Relaxed structures: P63/mmc Ti2AlC(0001) on P63/mmc AuSn(0001)

13 cells of Ti2AlC(0001) on 7 of AuSn(0001), with [2-750] along [5-4-10]; the film is strained by +4.2% and +4.2% in the plane and −2.1% along its normal. The learned potential PET-MAD placed the film on the substrate, for up to three pairs of terminations. DFT then relaxed up to 6 Å on each side of the interface, with the rest of the substrate held and the rest of the film rigid, and the same atoms of each slab alone.

The interface (26 Al, 35 Au, 26 C, 35 Sn and 52 Ti atoms), relaxed in r2SCAN+rVV10:
174
Lattice="-2.1671 11.2608 0 -8.6686 -7.5072 0 0 0 38.4" pbc="T T F"
Sn -8.675 -2.502 6.619
Sn -4.341 -2.502 6.619
Sn -6.508 1.251 6.619
Sn -2.174 1.251 6.619
Sn -8.675 5.005 6.619
Sn -4.341 5.005 6.619
Sn -2.174 8.759 6.619
Au -6.508 -3.753 7.805
Au -8.675 0 7.805
Au -4.34 0 7.805
Au -0.006 0 7.805
Au -6.508 3.754 7.805
Au -2.173 3.754 7.805
Au -4.34 7.508 7.805
Sn -8.671 -5.005 9.253
Sn -6.504 -1.251 9.253
Sn -2.17 -1.251 9.253
Sn -8.671 2.502 9.253
Sn -4.337 2.502 9.253
Sn -6.504 6.256 9.253
Sn -2.17 6.256 9.253
Au -6.504 -3.754 10.683
Au -8.671 -0.001 10.683
Au -4.337 -0.001 10.683
Au -0.003 -0.001 10.683
Au -6.504 3.753 10.683
Au -2.17 3.753 10.683
Au -4.337 7.507 10.683
Sn -8.669 -2.502 12.091
Sn -4.334 -2.502 12.091
Sn -6.501 1.251 12.091
Sn -2.167 1.251 12.091
Sn -8.669 5.005 12.091
Sn -4.334 5.005 12.091
Sn -2.167 8.758 12.091
Au -6.501 -3.754 13.488
Au -8.669 0 13.488
Au -4.334 0 13.488
Au 0 0 13.488
Au -6.501 3.754 13.488
Au -2.167 3.754 13.488
Au -4.334 7.507 13.488
Sn -6.486 -1.254 14.725
Sn -8.674 2.5 14.768
Sn -4.272 2.537 14.84
Sn -2.245 6.217 14.839
Sn -6.496 6.353 14.824
Sn -2.139 -1.274 14.862
Sn -8.558 -5.059 15.192
Au -6.267 4.09 16.233
Au -6.213 -3.633 16.338
Au -3.952 0.088 16.332
Au -2.139 3.694 16.317
Au -2.168 10.996 16.291
Au -8.759 -1.269 16.389
Au -4.341 7.459 16.358
Sn -6.706 1.149 16.542
Sn -4.056 -2.61 18.101
Sn -4.701 5.328 18.198
Sn -2.57 8.342 18.241
Sn -3.264 2.197 18.302
Sn -7.41 -2.46 18.435
Sn -9.308 3.524 18.413
Au -8.886 -5.119 18.546
Au -1.872 -0.314 18.524
Au -8.422 0.445 18.646
Au -1.699 5.223 18.613
Au -7.782 5.953 18.56
Au -5.339 -0.031 18.702
Au -6.465 2.927 18.699
Ti -7.397 -6.158 20.748
Ti -5.561 -3.604 20.709
Ti -3.714 -0.98 20.69
Ti -1.856 1.57 20.744
Ti -3.227 4.484 20.711
Ti -6.423 4.765 20.71
Ti -1.377 7.059 20.709
Ti -4.563 7.374 20.67
Ti -2.721 9.981 20.725
Ti -8.773 -3.33 20.757
Ti -6.892 -0.7 20.771
Ti -5.073 1.876 20.76
Ti -8.216 2.155 20.761
C -7.225 -4.349 21.82
C -5.384 -1.777 21.816
C -8.576 -1.493 21.838
C -0.375 0.533 21.826
C -3.548 0.817 21.82
C -9.9 1.399 21.822
C -1.75 3.414 21.821
C -4.899 3.716 21.818
C -8.062 4.014 21.83
C -3.078 6.313 21.786
C -6.223 6.616 21.787
C -4.387 9.19 21.783
C -6.725 1.114 21.857
Ti -3.881 -2.828 22.925
Ti -2.053 -0.247 22.947
Ti -3.391 2.651 22.949
Ti -4.736 5.551 22.927
Ti -7.887 5.847 22.949
Ti -2.901 8.131 22.929
Ti -8.896 -5.138 22.963
Ti -7.06 -2.543 22.956
Ti -5.211 0.045 22.964
Ti -8.407 0.339 22.969
Ti -6.56 2.954 22.968
Ti -9.726 3.236 22.957
Ti -1.582 5.252 22.955
Al -7.392 -6.204 25.178
Al -5.558 -3.605 25.178
Al -8.725 -3.316 25.178
Al -3.724 -1.006 25.178
Al -6.892 -0.717 25.178
Al -1.891 1.593 25.178
Al -5.058 1.881 25.178
Al -8.225 2.17 25.178
Al -3.224 4.48 25.178
Al -6.392 4.769 25.178
Al -1.391 7.079 25.178
Al -4.558 7.367 25.178
Al -2.724 9.966 25.178
Ti -8.892 -5.145 27.385
Ti -3.891 -2.835 27.385
Ti -7.058 -2.547 27.385
Ti -2.057 -0.237 27.385
Ti -5.224 0.052 27.385
Ti -8.392 0.341 27.385
Ti -3.391 2.651 27.385
Ti -6.558 2.939 27.385
Ti -9.725 3.228 27.385
Ti -1.557 5.249 27.385
Ti -4.724 5.538 27.385
Ti -7.892 5.827 27.385
Ti -2.89 8.137 27.385
C -7.224 -4.374 28.506
C -5.39 -1.776 28.506
C -8.558 -1.487 28.506
C -0.389 0.534 28.506
C -3.557 0.823 28.506
C -6.724 1.112 28.506
C -9.891 1.401 28.506
C -1.723 3.422 28.506
C -4.89 3.711 28.506
C -8.058 3.999 28.506
C -3.057 6.309 28.506
C -6.224 6.598 28.506
C -4.39 9.197 28.506
Ti -7.391 -6.203 29.634
Ti -5.557 -3.604 29.634
Ti -8.724 -3.315 29.634
Ti -3.723 -1.006 29.634
Ti -6.891 -0.717 29.634
Ti -1.889 1.593 29.634
Ti -5.057 1.882 29.634
Ti -8.224 2.171 29.634
Ti -3.223 4.481 29.634
Ti -6.391 4.769 29.634
Ti -1.389 7.079 29.634
Ti -4.557 7.368 29.634
Ti -2.723 9.967 29.634
Al -8.885 -5.144 31.814
Al -3.884 -2.834 31.814
Al -7.051 -2.545 31.814
Al -2.05 -0.235 31.814
Al -5.217 0.054 31.814
Al -8.385 0.342 31.814
Al -3.384 2.652 31.814
Al -6.551 2.941 31.814
Al -9.718 3.23 31.814
Al -1.55 5.251 31.814
Al -4.717 5.54 31.814
Al -7.885 5.828 31.814
Al -2.884 8.138 31.814

The strained slab of P63/mmc Ti2AlC(0001) alone (26 Al, 26 C and 52 Ti atoms), relaxed in r2SCAN+rVV10:
104
Lattice="-2.1671 11.2608 0 -8.6686 -7.5072 0 0 0 25.6" pbc="T T F"
Ti -7.4 -6.207 7.268
Ti -5.566 -3.608 7.268
Ti -8.733 -3.319 7.267
Ti -3.732 -1.009 7.268
Ti -6.899 -0.721 7.268
Ti -1.898 1.589 7.268
Ti -5.066 1.878 7.268
Ti -8.232 2.167 7.267
Ti -3.232 4.478 7.268
Ti -6.399 4.765 7.267
Ti -1.398 7.074 7.268
Ti -4.566 7.363 7.268
Ti -2.732 9.963 7.267
C -7.234 -4.375 8.287
C -5.4 -1.776 8.287
C -8.567 -1.488 8.288
C -0.399 0.533 8.287
C -3.566 0.822 8.287
C -6.733 1.111 8.287
C -9.901 1.4 8.287
C -1.732 3.421 8.287
C -4.899 3.71 8.287
C -8.067 3.998 8.287
C -3.066 6.308 8.288
C -6.233 6.597 8.287
C -4.4 9.196 8.287
Ti -8.9 -5.147 9.459
Ti -3.899 -2.837 9.458
Ti -7.066 -2.548 9.459
Ti -2.065 -0.238 9.459
Ti -5.233 0.05 9.459
Ti -8.4 0.339 9.459
Ti -3.399 2.649 9.458
Ti -6.566 2.938 9.459
Ti -9.733 3.226 9.458
Ti -1.565 5.247 9.459
Ti -4.732 5.536 9.459
Ti -7.9 5.825 9.458
Ti -2.898 8.135 9.458
Al -7.397 -6.204 11.674
Al -5.563 -3.605 11.674
Al -8.73 -3.316 11.674
Al -3.729 -1.007 11.674
Al -6.896 -0.718 11.674
Al -1.895 1.592 11.674
Al -5.063 1.881 11.674
Al -8.23 2.17 11.674
Al -3.229 4.48 11.674
Al -6.396 4.768 11.674
Al -1.395 7.078 11.674
Al -4.563 7.367 11.674
Al -2.729 9.966 11.674
Ti -8.897 -5.146 13.881
Ti -3.896 -2.836 13.881
Ti -7.063 -2.547 13.881
Ti -2.062 -0.237 13.881
Ti -5.229 0.052 13.881
Ti -8.396 0.34 13.881
Ti -3.395 2.65 13.881
Ti -6.563 2.939 13.881
Ti -9.73 3.228 13.881
Ti -1.562 5.249 13.881
Ti -4.729 5.538 13.881
Ti -7.896 5.827 13.881
Ti -2.895 8.136 13.881
C -7.229 -4.374 15.002
C -5.395 -1.776 15.002
C -8.563 -1.487 15.002
C -0.394 0.534 15.002
C -3.561 0.823 15.002
C -6.729 1.112 15.002
C -9.896 1.4 15.002
C -1.728 3.421 15.002
C -4.895 3.71 15.002
C -8.062 3.999 15.002
C -3.061 6.309 15.002
C -6.229 6.598 15.002
C -4.395 9.196 15.002
Ti -7.396 -6.203 16.13
Ti -5.562 -3.604 16.13
Ti -8.729 -3.316 16.13
Ti -3.728 -1.006 16.13
Ti -6.895 -0.717 16.13
Ti -1.894 1.593 16.13
Ti -5.062 1.882 16.13
Ti -8.229 2.17 16.13
Ti -3.228 4.48 16.13
Ti -6.395 4.769 16.13
Ti -1.394 7.079 16.13
Ti -4.561 7.368 16.13
Ti -2.728 9.966 16.13
Al -8.89 -5.144 18.31
Al -3.889 -2.834 18.31
Al -7.056 -2.545 18.31
Al -2.055 -0.235 18.31
Al -5.222 0.053 18.31
Al -8.389 0.342 18.31
Al -3.388 2.652 18.31
Al -6.556 2.941 18.31
Al -9.723 3.229 18.31
Al -1.555 5.251 18.31
Al -4.722 5.539 18.31
Al -7.889 5.828 18.31
Al -2.888 8.138 18.31

The interface (26 Al, 35 Au, 26 C, 35 Sn and 52 Ti atoms), relaxed in r2SCAN+rVV10:
174
Lattice="-2.1671 11.2608 0 -8.6686 -7.5072 0 0 0 40.32" pbc="T T F"
Au -6.508 -3.765 7.347
Au -8.675 -0.011 7.347
Au -4.34 -0.011 7.347
Au -6.508 3.743 7.347
Au -2.173 3.743 7.347
Au -4.34 7.496 7.347
Au -2.173 11.25 7.347
Sn -8.673 -2.51 8.519
Sn -4.339 -2.51 8.519
Sn -6.506 1.244 8.519
Sn -2.172 1.244 8.519
Sn -8.673 4.998 8.519
Sn -4.339 4.998 8.519
Sn -2.172 8.751 8.519
Au -8.666 -7.504 10.157
Au -6.499 -3.75 10.157
Au -8.666 0.003 10.157
Au -4.332 0.003 10.157
Au -6.499 3.757 10.157
Au -2.165 3.757 10.157
Au -4.332 7.511 10.157
Sn -8.666 -5.003 11.515
Sn -6.499 -1.25 11.515
Sn -2.165 -1.25 11.515
Sn -8.666 2.504 11.515
Sn -4.332 2.504 11.515
Sn -6.499 6.258 11.515
Sn -2.165 6.258 11.515
Au -6.501 -3.754 12.956
Au -8.669 0 12.956
Au -4.334 0 12.956
Au 0 0 12.956
Au -6.501 3.754 12.956
Au -2.167 3.754 12.956
Au -4.334 7.507 12.956
Sn -8.669 -2.502 14.352
Sn -4.334 -2.502 14.352
Sn -6.501 1.251 14.352
Sn -2.167 1.251 14.352
Sn -8.669 5.005 14.352
Sn -4.334 5.005 14.352
Sn -2.167 8.758 14.352
Au -6.5 3.881 15.634
Au -8.673 -7.426 15.827
Au -6.515 -3.762 15.785
Au -8.642 -0.089 15.849
Au -4.375 -0.01 15.775
Au -4.261 7.427 15.83
Au -2.13 3.797 15.871
Sn -2.185 -1.276 16.817
Sn -8.857 2.366 17.031
Sn -4.248 2.426 17.003
Sn -6.459 -1.286 17.08
Sn -6.505 6.369 17.085
Sn -8.621 -4.956 17.168
Sn -2.14 6.23 17.173
Au -6.587 3.493 18.249
Sn -7.423 -3.375 19.534
Sn -2.477 -1.511 19.635
Sn -6.812 1.201 19.633
Sn -3.281 1.67 19.623
Sn -10.1 1.952 19.631
Sn -8.4 4.989 19.602
Au -5.451 -1.244 19.739
Au -8.835 -0.821 19.742
Au -0.46 1.197 19.743
Sn -4.642 4.73 19.65
Au -3.127 7.087 19.725
Au -1.726 4.197 19.77
Au -6.359 7.306 19.785
Ti -9.007 -4.435 21.932
Ti -5.278 0.752 21.95
Ti -6.649 3.659 21.86
Ti -9.836 3.937 21.934
Ti -1.684 5.978 21.944
Ti -5.832 -4.674 21.951
Ti -4.021 -2.115 21.973
Ti -7.168 -1.788 21.961
Ti -2.118 0.462 21.954
Ti -8.502 1.053 21.966
Ti -3.477 3.385 21.965
Ti -4.842 6.312 21.975
Ti -3.016 8.834 21.973
C -7.493 -5.479 23.023
C -8.838 -2.596 23.032
C -3.804 -0.289 23.05
C -6.982 0.017 23.042
C -1.981 2.308 23.037
C -5.156 2.608 23
C -8.315 2.892 23.004
C -3.336 5.215 23.046
C -6.504 5.485 23.011
C -2.818 10.67 23.048
C -5.684 -2.867 23.055
C -1.502 7.793 23.051
C -4.673 8.101 23.072
Ti -6.815 1.848 24.146
Ti -8.154 4.714 24.141
Ti -7.34 -3.652 24.168
Ti -2.323 -1.34 24.186
Ti -5.494 -1.044 24.179
Ti -8.662 -0.765 24.169
Ti -0.482 1.251 24.164
Ti -3.653 1.55 24.163
Ti -9.985 2.121 24.168
Ti -1.825 4.142 24.166
Ti -5.01 4.429 24.153
Ti -3.16 7.03 24.186
Ti -6.346 7.316 24.18
Al -5.824 -4.713 26.396
Al -8.992 -4.424 26.396
Al -3.99 -2.114 26.396
Al -7.158 -1.825 26.396
Al -2.157 0.485 26.396
Al -5.324 0.773 26.396
Al -8.491 1.062 26.396
Al -3.49 3.372 26.396
Al -6.658 3.661 26.396
Al -9.825 3.95 26.396
Al -1.657 5.971 26.396
Al -4.824 6.26 26.396
Al -2.99 8.858 26.396
Ti -7.324 -3.654 28.604
Ti -2.323 -1.345 28.604
Ti -5.49 -1.056 28.604
Ti -8.658 -0.767 28.604
Ti -0.489 1.254 28.604
Ti -3.657 1.543 28.604
Ti -6.824 1.832 28.604
Ti -9.992 2.12 28.604
Ti -1.823 4.142 28.604
Ti -4.99 4.43 28.604
Ti -8.158 4.719 28.604
Ti -3.157 7.029 28.604
Ti -6.324 7.318 28.604
C -7.49 -5.482 29.724
C -5.657 -2.883 29.724
C -8.824 -2.595 29.724
C -3.823 -0.285 29.724
C -6.99 0.004 29.724
C -10.158 0.293 29.724
C -1.989 2.314 29.724
C -5.156 2.603 29.724
C -8.324 2.892 29.724
C -3.323 5.202 29.724
C -6.49 5.49 29.724
C -4.656 8.089 29.724
C -2.823 10.688 29.724
Ti -5.823 -4.712 30.852
Ti -8.991 -4.423 30.852
Ti -3.989 -2.113 30.852
Ti -7.157 -1.825 30.852
Ti -2.156 0.485 30.852
Ti -5.323 0.774 30.852
Ti -8.49 1.063 30.852
Ti -3.489 3.373 30.852
Ti -6.657 3.662 30.852
Ti -9.824 3.95 30.852
Ti -1.655 5.971 30.852
Ti -4.823 6.26 30.852
Ti -2.989 8.859 30.852
Al -7.317 -3.653 33.033
Al -2.316 -1.343 33.033
Al -5.483 -1.054 33.033
Al -8.651 -0.765 33.033
Al -0.482 1.256 33.033
Al -3.65 1.545 33.033
Al -6.817 1.833 33.033
Al -9.984 2.122 33.033
Al -1.816 4.143 33.033
Al -4.983 4.432 33.033
Al -8.151 4.721 33.033
Al -3.15 7.031 33.033
Al -6.317 7.319 33.033

The interface (26 Al, 35 Au, 26 C, 35 Sn and 52 Ti atoms), relaxed in r2SCAN+rVV10:
174
Lattice="-2.1671 11.2608 0 -8.6686 -7.5072 0 0 0 38.4" pbc="T T F"
Sn -8.675 -2.502 6.629
Sn -4.341 -2.502 6.629
Sn -6.508 1.251 6.629
Sn -2.174 1.251 6.629
Sn -8.675 5.005 6.629
Sn -4.341 5.005 6.629
Sn -2.174 8.759 6.629
Au -6.508 -3.753 7.815
Au -8.675 0 7.815
Au -4.34 0 7.815
Au -0.006 0 7.815
Au -6.508 3.754 7.815
Au -2.173 3.754 7.815
Au -4.34 7.508 7.815
Sn -8.671 -5.005 9.263
Sn -6.504 -1.251 9.263
Sn -2.17 -1.251 9.263
Sn -8.671 2.502 9.263
Sn -4.337 2.502 9.263
Sn -6.504 6.256 9.263
Sn -2.17 6.256 9.263
Au -6.504 -3.754 10.693
Au -8.671 -0.001 10.693
Au -4.337 -0.001 10.693
Au -0.003 -0.001 10.693
Au -6.504 3.753 10.693
Au -2.17 3.753 10.693
Au -4.337 7.507 10.693
Sn -8.669 -2.502 12.101
Sn -4.334 -2.502 12.101
Sn -6.501 1.251 12.101
Sn -2.167 1.251 12.101
Sn -8.669 5.005 12.101
Sn -4.334 5.005 12.101
Sn -2.167 8.758 12.101
Au -6.501 -3.754 13.498
Au -8.669 0 13.498
Au -4.334 0 13.498
Au 0 0 13.498
Au -6.501 3.754 13.498
Au -2.167 3.754 13.498
Au -4.334 7.507 13.498
Sn -8.698 -5.048 14.844
Sn -2.251 -1.273 14.916
Sn -6.49 -1.241 14.905
Sn -4.411 2.461 14.944
Sn -8.675 2.591 14.925
Sn -6.435 6.199 14.909
Sn -2.142 6.282 14.859
Au -6.478 -3.836 16.217
Au -2.188 3.674 16.235
Au -8.57 0.138 16.301
Au -0.232 0.009 16.35
Au -4.176 7.471 16.367
Au -4.474 -0.092 16.456
Au -6.471 3.677 16.474
Sn -8.617 -2.499 17.346
Sn -4.239 -2.759 17.5
Sn -8.903 4.968 17.508
Sn -2.065 8.856 17.57
Sn -2.416 1.2 17.703
Sn -4.14 5.097 17.735
Sn -6.394 1.293 18.025
Au -6.618 5.043 18.945
Au -6.669 -3.684 19.027
Au -1.863 3.815 18.986
Au -8.552 -0.329 19.071
Au -0.218 0.631 19.309
Au -4.548 -0.913 19.43
Au -3.129 7.363 19.572
Al -8.617 -4.526 20.536
Al -6.822 -1.641 20.557
Al -1.377 5.772 20.618
Al -3.067 -2.57 20.697
Al -2.401 0.27 20.68
Al -9.043 3.94 20.726
Al -4.78 5.88 20.74
Al -2.467 9.574 20.678
Al -5.103 1.075 20.801
Al -8.061 1.35 20.823
Al -3.373 3.23 20.841
Al -7.448 6.517 20.831
Al -6.234 3.52 20.874
Ti -5.107 -1.057 22.849
Ti -2.819 7.001 22.841
Ti -8.778 -6.303 22.852
Ti -6.973 -3.672 22.861
Ti -8.292 -0.783 22.869
Ti -1.462 4.093 22.89
Ti -1.946 -1.357 22.96
Ti -3.31 1.528 22.979
Ti -6.461 1.819 23.023
Ti -9.595 2.133 22.965
Ti -4.645 4.377 23.002
Ti -7.761 4.688 22.996
Ti -5.955 7.268 22.968
C -7.137 -5.497 24.021
C -5.301 -2.895 23.999
C -8.46 -2.618 23.996
C -3.462 -0.319 24.05
C -6.624 -0.044 24.036
C -9.805 0.261 23.991
C -1.608 2.277 24.023
C -2.946 5.184 24.025
C -4.278 8.06 24.038
C -4.787 2.57 24.131
C -7.96 2.869 24.122
C -6.122 5.468 24.124
C -2.45 10.674 24.054
Ti -8.624 -4.45 25.119
Ti -3.638 -2.135 25.145
Ti -6.792 -1.856 25.115
Ti -1.291 5.952 25.113
Ti -2.617 8.817 25.141
Ti -5.484 -4.715 25.159
Ti -1.776 0.468 25.155
Ti -4.959 0.717 25.178
Ti -8.139 1.008 25.166
Ti -3.095 3.355 25.174
Ti -6.292 3.639 25.222
Ti -9.474 3.949 25.172
Ti -4.431 6.245 25.165
Al -8.791 -6.275 27.406
Al -6.957 -3.676 27.406
Al -1.956 -1.366 27.406
Al -5.124 -1.077 27.406
Al -8.291 -0.788 27.406
Al -3.29 1.522 27.406
Al -6.457 1.81 27.406
Al -9.625 2.099 27.406
Al -1.456 4.12 27.406
Al -4.623 4.409 27.406
Al -7.791 4.698 27.406
Al -2.79 7.008 27.406
Al -5.957 7.296 27.406
Ti -8.623 -4.448 29.613
Ti -3.622 -2.138 29.613
Ti -6.789 -1.849 29.613
Ti -1.788 0.461 29.613
Ti -4.955 0.75 29.613
Ti -8.123 1.038 29.613
Ti -3.122 3.349 29.613
Ti -6.289 3.637 29.613
Ti -9.456 3.926 29.613
Ti -1.288 5.947 29.613
Ti -4.455 6.236 29.613
Ti -7.622 6.525 29.613
Ti -2.621 8.835 29.613
C -7.123 -5.506 30.761
C -5.289 -2.907 30.761
C -8.456 -2.618 30.761
C -3.455 -0.308 30.761
C -6.622 -0.02 30.761
C -9.79 0.269 30.761
C -1.621 2.29 30.761
C -4.789 2.579 30.761
C -7.956 2.868 30.761
C -2.955 5.178 30.761
C -6.122 5.467 30.761
C -4.289 8.065 30.761
C -2.455 10.664 30.761
Ti -8.79 -6.275 31.787
Ti -6.956 -3.676 31.787
Ti -1.955 -1.366 31.787
Ti -5.123 -1.077 31.787
Ti -8.29 -0.789 31.787
Ti -3.289 1.521 31.787
Ti -6.456 1.81 31.787
Ti -9.624 2.099 31.787
Ti -1.455 4.12 31.787
Ti -4.622 4.409 31.787
Ti -7.79 4.697 31.787
Ti -2.789 7.007 31.787
Ti -5.956 7.296 31.787

The strained slab of P63/mmc Ti2AlC(0001) alone (26 Al, 26 C and 52 Ti atoms), relaxed in r2SCAN+rVV10:
104
Lattice="-2.1671 11.2608 0 -8.6686 -7.5072 0 0 0 25.6" pbc="T T F"
Al -8.625 -4.446 7.267
Al -3.624 -2.136 7.267
Al -6.791 -1.848 7.267
Al -1.79 0.462 7.267
Al -4.957 0.751 7.267
Al -8.125 1.04 7.267
Al -3.124 3.35 7.267
Al -6.291 3.639 7.267
Al -9.458 3.927 7.267
Al -1.29 5.948 7.267
Al -4.457 6.237 7.267
Al -7.625 6.526 7.267
Al -2.623 8.836 7.267
Ti -8.792 -6.278 9.438
Ti -6.959 -3.679 9.438
Ti -1.958 -1.369 9.438
Ti -5.125 -1.081 9.438
Ti -8.292 -0.792 9.438
Ti -3.291 1.518 9.438
Ti -6.459 1.807 9.438
Ti -9.626 2.096 9.438
Ti -1.458 4.117 9.438
Ti -4.625 4.406 9.438
Ti -7.792 4.694 9.438
Ti -2.791 7.004 9.438
Ti -5.958 7.293 9.438
C -7.125 -5.507 10.576
C -5.291 -2.909 10.576
C -8.459 -2.62 10.576
C -3.458 -0.31 10.576
C -6.625 -0.021 10.576
C -9.792 0.267 10.576
C -1.624 2.289 10.576
C -4.791 2.577 10.576
C -7.959 2.866 10.576
C -2.958 5.176 10.576
C -6.125 5.465 10.576
C -4.291 8.063 10.576
C -2.458 10.662 10.576
Ti -8.626 -4.448 11.674
Ti -3.625 -2.138 11.674
Ti -6.792 -1.849 11.674
Ti -1.791 0.461 11.674
Ti -4.958 0.75 11.674
Ti -8.126 1.038 11.674
Ti -3.125 3.348 11.674
Ti -6.292 3.637 11.674
Ti -9.46 3.926 11.674
Ti -1.291 5.947 11.674
Ti -4.458 6.236 11.674
Ti -7.626 6.524 11.674
Ti -2.625 8.834 11.674
Al -8.794 -6.273 13.928
Al -6.96 -3.675 13.928
Al -1.959 -1.365 13.928
Al -5.127 -1.076 13.928
Al -8.294 -0.787 13.928
Al -3.293 1.523 13.928
Al -6.46 1.811 13.928
Al -9.627 2.1 13.928
Al -1.459 4.121 13.928
Al -4.626 4.41 13.928
Al -7.794 4.699 13.928
Al -2.793 7.009 13.928
Al -5.96 7.297 13.928
Ti -8.626 -4.446 16.135
Ti -3.625 -2.137 16.135
Ti -6.792 -1.848 16.135
Ti -1.791 0.462 16.135
Ti -4.958 0.751 16.135
Ti -8.126 1.04 16.135
Ti -3.124 3.35 16.135
Ti -6.292 3.638 16.135
Ti -9.459 3.927 16.135
Ti -1.291 5.948 16.135
Ti -4.458 6.237 16.135
Ti -7.625 6.526 16.135
Ti -2.624 8.836 16.135
C -7.125 -5.505 17.283
C -5.292 -2.906 17.283
C -8.459 -2.617 17.283
C -3.458 -0.307 17.283
C -6.625 -0.019 17.283
C -9.793 0.27 17.283
C -1.624 2.292 17.283
C -4.792 2.58 17.283
C -7.959 2.869 17.283
C -2.958 5.179 17.283
C -6.125 5.468 17.283
C -4.292 8.066 17.283
C -2.458 10.665 17.283
Ti -8.793 -6.274 18.309
Ti -6.959 -3.675 18.309
Ti -1.958 -1.365 18.309
Ti -5.125 -1.076 18.309
Ti -8.293 -0.788 18.309
Ti -3.292 1.522 18.309
Ti -6.459 1.811 18.309
Ti -9.627 2.1 18.309
Ti -1.458 4.121 18.309
Ti -4.625 4.41 18.309
Ti -7.793 4.699 18.309
Ti -2.792 7.008 18.309
Ti -5.959 7.297 18.309
